Relaxed surfaces of HoNi2Si3 (I4/mmm)

Miller indices refer to the conventional cell with roughly a = 3.9 Å, c = 23.8 Å. A slab's termination, or an adsorbate's site, needn't be the most stable one. Unless it was free, the lattice is the bulk crystal's, which may come from another functional.

A (112) slab (16 Ho, 32 Ni and 48 Si atoms), relaxed in r2SCAN:
96
Lattice="5.4652 0 0 0 24.4488 0 0 0 28.0742" pbc="T T F"
Si 0 19.302 7.625
Ho 2.733 20.295 7.913
Ni 0 21.432 8.188
Ni 1.281 17.869 8.793
Ni 4.185 17.869 8.793
Ni 0 14.005 9.325
Ho 2.733 15.255 9.482
Si 1.465 22.369 9.571
Si 4 22.369 9.571
Si 0 16.213 9.657
Si 1.485 12.55 10.079
Si 3.98 12.55 10.079
Si 1.198 10.201 10.159
Si 4.267 10.201 10.159
Si 2.733 18.659 10.326
Si 2.733 6.443 10.532
Ho 0 19.762 10.544
Si 1.201 0.035 10.589
Si 4.264 0.035 10.589
Ho 0 7.532 10.731
Ni 2.733 8.695 10.749
Ni 2.733 20.908 10.84
Ni 1.348 17.123 11.359
Ni 4.117 17.123 11.359
Ni 1.436 4.996 11.633
Ni 4.029 4.996 11.633
Ni 2.733 1.117 11.787
Ni 2.733 13.304 11.871
Ho 0 14.493 12.031
Ho 0 2.26 12.212
Si 1.331 21.827 12.302
Si 4.134 21.827 12.302
Si 2.733 15.564 12.351
Si 2.733 3.318 12.467
Si 1.477 9.491 12.567
Si 3.988 9.491 12.567
Si 1.328 11.848 12.766
Si 4.137 11.848 12.766
Si 0 18.136 12.965
Si 0 5.837 13.145
Si 1.468 24.071 13.062
Si 3.997 24.071 13.062
Ho 2.733 19.165 13.194
Ho 2.733 6.914 13.399
Ni 0 20.401 13.491
Ni 0 8.14 13.617
Ni 1.365 16.547 13.938
Ni 4.101 16.547 13.938
Ni 1.365 4.236 14.136
Ni 4.101 4.236 14.136
Ni 0 12.644 14.456
Ni 0 0.382 14.582
Ho 2.733 13.87 14.674
Ho 2.733 1.618 14.879
Si 0 14.946 14.929
Si 1.468 21.161 15.011
Si 3.997 21.161 15.011
Si 0 2.647 15.109
Si 1.328 8.935 15.307
Si 4.138 8.935 15.307
Si 1.477 11.292 15.506
Si 3.989 11.292 15.506
Si 2.733 17.465 15.606
Si 2.733 5.219 15.723
Si 1.331 23.405 15.771
Si 4.134 23.405 15.771
Ho 0 18.523 15.862
Ho 0 6.29 16.042
Ni 2.733 7.479 16.203
Ni 2.733 19.666 16.287
Ni 1.436 15.787 16.44
Ni 4.029 15.787 16.44
Ni 1.348 3.66 16.715
Ni 4.117 3.66 16.715
Ni 2.733 24.324 17.233
Ni 2.733 12.088 17.324
Ho 0 13.251 17.342
Ho 0 1.021 17.529
Si 2.733 14.341 17.542
Si 1.201 20.748 17.484
Si 4.264 20.748 17.484
Si 2.733 2.124 17.747
Si 1.198 10.582 17.915
Si 4.267 10.582 17.915
Si 1.485 8.233 17.995
Si 3.98 8.233 17.995
Si 0 4.571 18.416
Si 1.466 22.863 18.503
Si 4 22.863 18.503
Ho 2.733 5.528 18.592
Ni 0 6.778 18.749
Ni 1.28 2.915 19.28
Ni 4.185 2.915 19.28
Ni 0 23.8 19.885
Ho 2.733 0.488 20.161
Si 0 1.481 20.449
